Relaxed surfaces of WSeTe (P-3m1)

Miller indices refer to the conventional cell with roughly a = 3.4 Å, c = 13.6 Å. A slab's termination, or an adsorbate's site, needn't be the most stable one. Unless it was free, the lattice is the bulk crystal's, which may come from another functional.

A (0001) slab (2 Se, 2 Te and 2 W atoms), relaxed in r2SCAN+rVV10:
6
Lattice="3.4161 0 0 -1.7081 2.9585 0 0 0 25.2381" pbc="T T F"
Se 1.708 0.986 7.36
W 0 1.972 8.971
Te 1.708 0.986 10.83
Te 0 1.972 14.409
W 1.708 0.986 16.267
Se 0 1.972 17.878

A (0001) slab (2 Se, 2 Te and 2 W atoms), relaxed in r2SCAN+rVV10:
6
Lattice="3.4161 0 0 -1.7081 2.9585 0 0 0 24.8842" pbc="T T F"
Te 0 1.972 7.364
W 1.708 0.986 9.219
Se 0 1.972 10.832
Se 1.708 0.986 14.052
W 0 1.972 15.665
Te 1.708 0.986 17.521
